Relaxed surfaces of Nb4C2Ga (P63/mmc)

Miller indices refer to the conventional cell with roughly a = 3.1 Å, c = 23.5 Å. A slab's termination, or an adsorbate's site, needn't be the most stable one. Unless it was free, the lattice is the bulk crystal's, which may come from another functional.

A (0001) slab (4 C, 2 Ga and 8 Nb atoms), relaxed in r2SCAN with the first 9 atoms held:
14
Lattice="3.1301 0 0 -1.5651 2.7108 0 0 0 36.1858" pbc="T T F"
C 0 0 10.807
Nb 0 1.807 12.033
Nb 1.565 0.904 14.533
C 0 0 15.76
Nb 0 1.807 17.009
Ga 1.565 0.904 19.176
Nb 0 1.807 21.343
C 0 0 22.593
Nb 1.565 0.904 23.82
Ga 0 1.807 7.396
Nb 1.565 0.904 9.562
Nb 0 1.807 26.333
C 0 0 27.575
Nb 1.565 0.904 28.779

A (0001) slab with O added as an adsorbate (12 C, 6 Ga, 24 Nb and 1 O atoms), relaxed in r2SCAN with the first 33 atoms held:
43
Lattice="0 5.4216 0 -4.6952 2.7108 0 0 0 36.1858" pbc="T T F"
Ga -3.13 1.807 6.146
Ga 0 1.807 6.146
Ga -1.565 4.518 6.146
Nb -1.565 0.904 8.312
Nb -3.13 3.614 8.312
Nb 0 3.614 8.312
C 0 0 9.557
C -1.565 2.711 9.557
C -3.13 5.422 9.557
Nb -3.13 1.807 10.783
Nb 0 1.807 10.783
Nb -1.565 4.518 10.783
Nb -1.565 0.904 13.283
Nb -3.13 3.614 13.283
Nb 0 3.614 13.283
C 0 0 14.51
C -1.565 2.711 14.51
C -3.13 5.422 14.51
Nb -3.13 1.807 15.759
Nb 0 1.807 15.759
Nb -1.565 4.518 15.759
Ga -1.565 0.904 17.926
Ga -3.13 3.614 17.926
Ga 0 3.614 17.926
Nb -3.13 1.807 20.093
Nb 0 1.807 20.093
Nb -1.565 4.518 20.093
C 0 0 21.343
C -1.565 2.711 21.343
C -3.13 5.422 21.343
Nb -1.565 0.904 22.57
Nb -3.13 3.614 22.57
Nb 0 3.614 22.57
Nb -3.131 1.807 25.063
Nb -0.001 1.808 25.102
Nb -1.566 4.518 25.102
C -4.676 2.7 26.307
C -1.586 2.7 26.307
C -3.131 5.445 26.307
Nb -1.624 0.937 27.537
Nb -3.131 3.549 27.537
Nb -4.639 6.359 27.537
O -3.131 1.807 28.661

A (0001) slab with O added as an adsorbate (12 C, 6 Ga, 24 Nb and 1 O atoms), relaxed in r2SCAN with the first 33 atoms held:
43
Lattice="0 5.4216 0 -4.6952 2.7108 0 0 0 36.1858" pbc="T T F"
Ga -3.13 1.807 6.146
Ga 0 1.807 6.146
Ga -1.565 4.518 6.146
Nb -1.565 0.904 8.312
Nb -3.13 3.614 8.312
Nb 0 3.614 8.312
C 0 0 9.557
C -1.565 2.711 9.557
C -3.13 5.422 9.557
Nb -3.13 1.807 10.783
Nb 0 1.807 10.783
Nb -1.565 4.518 10.783
Nb -1.565 0.904 13.283
Nb -3.13 3.614 13.283
Nb 0 3.614 13.283
C 0 0 14.51
C -1.565 2.711 14.51
C -3.13 5.422 14.51
Nb -3.13 1.807 15.759
Nb 0 1.807 15.759
Nb -1.565 4.518 15.759
Ga -1.565 0.904 17.926
Ga -3.13 3.614 17.926
Ga 0 3.614 17.926
Nb -3.13 1.807 20.093
Nb 0 1.807 20.093
Nb -1.565 4.518 20.093
C 0 0 21.343
C -1.565 2.711 21.343
C -3.13 5.422 21.343
Nb -1.565 0.904 22.57
Nb -3.13 3.614 22.57
Nb 0 3.614 22.57
Nb -3.099 1.789 25.081
Nb 0 1.843 25.081
Nb -1.596 4.5 25.081
C 0 0 26.181
C -1.565 2.711 26.361
C -3.13 5.422 26.361
Nb -1.487 0.859 27.543
Nb -3.208 3.569 27.543
Nb 0 3.704 27.543
O 0 0 28.723

A (0001) slab (12 C, 6 Ga and 24 Nb atoms), relaxed in HSE06+D4 with the first 33 atoms held:
42
Lattice="0 5.4216 0 -4.6952 2.7108 0 0 0 36.1858" pbc="T T F"
Ga -3.13 1.807 6.146
Ga 0 1.807 6.146
Ga -1.565 4.518 6.146
Nb -1.565 0.904 8.312
Nb -3.13 3.614 8.312
Nb 0 3.614 8.312
C 0 0 9.557
C -1.565 2.711 9.557
C -3.13 5.422 9.557
Nb -3.13 1.807 10.783
Nb 0 1.807 10.783
Nb -1.565 4.518 10.783
Nb -1.565 0.904 13.283
Nb -3.13 3.614 13.283
Nb 0 3.614 13.283
C 0 0 14.51
C -1.565 2.711 14.51
C -3.13 5.422 14.51
Nb -3.13 1.807 15.759
Nb 0 1.807 15.759
Nb -1.565 4.518 15.759
Ga -1.565 0.904 17.926
Ga -3.13 3.614 17.926
Ga 0 3.614 17.926
Nb -3.13 1.807 20.093
Nb 0 1.807 20.093
Nb -1.565 4.518 20.093
C 0 0 21.343
C -1.565 2.711 21.343
C -3.13 5.422 21.343
Nb -1.565 0.904 22.57
Nb -3.13 3.614 22.57
Nb 0 3.614 22.57
Nb -3.13 1.807 25.051
Nb 0 1.807 25.051
Nb -1.565 4.518 25.051
C 0 0 26.275
C -1.565 2.711 26.275
C -3.13 5.422 26.275
Nb -1.565 0.904 27.452
Nb -3.13 3.614 27.452
Nb 0 3.614 27.452

A (0001) slab with O added as an adsorbate (12 C, 6 Ga, 24 Nb and 1 O atoms), relaxed in HSE06+D4 with the first 33 atoms held:
43
Lattice="0 5.4216 0 -4.6952 2.7108 0 0 0 36.1858" pbc="T T F"
Ga -3.13 1.807 6.146
Ga 0 1.807 6.146
Ga -1.565 4.518 6.146
Nb -1.565 0.904 8.312
Nb -3.13 3.614 8.312
Nb 0 3.614 8.312
C 0 0 9.557
C -1.565 2.711 9.557
C -3.13 5.422 9.557
Nb -3.13 1.807 10.783
Nb 0 1.807 10.783
Nb -1.565 4.518 10.783
Nb -1.565 0.904 13.283
Nb -3.13 3.614 13.283
Nb 0 3.614 13.283
C 0 0 14.51
C -1.565 2.711 14.51
C -3.13 5.422 14.51
Nb -3.13 1.807 15.759
Nb 0 1.807 15.759
Nb -1.565 4.518 15.759
Ga -1.565 0.904 17.926
Ga -3.13 3.614 17.926
Ga 0 3.614 17.926
Nb -3.13 1.807 20.093
Nb 0 1.807 20.093
Nb -1.565 4.518 20.093
C 0 0 21.343
C -1.565 2.711 21.343
C -3.13 5.422 21.343
Nb -1.565 0.904 22.57
Nb -3.13 3.614 22.57
Nb 0 3.614 22.57
Nb -3.13 1.807 25.034
Nb 0 1.807 25.071
Nb -1.565 4.518 25.071
C -4.678 2.701 26.252
C -1.583 2.701 26.252
C -3.13 5.442 26.252
Nb -1.625 0.938 27.459
Nb -3.13 3.545 27.459
Nb -4.635 6.36 27.459
O -3.13 1.807 28.563
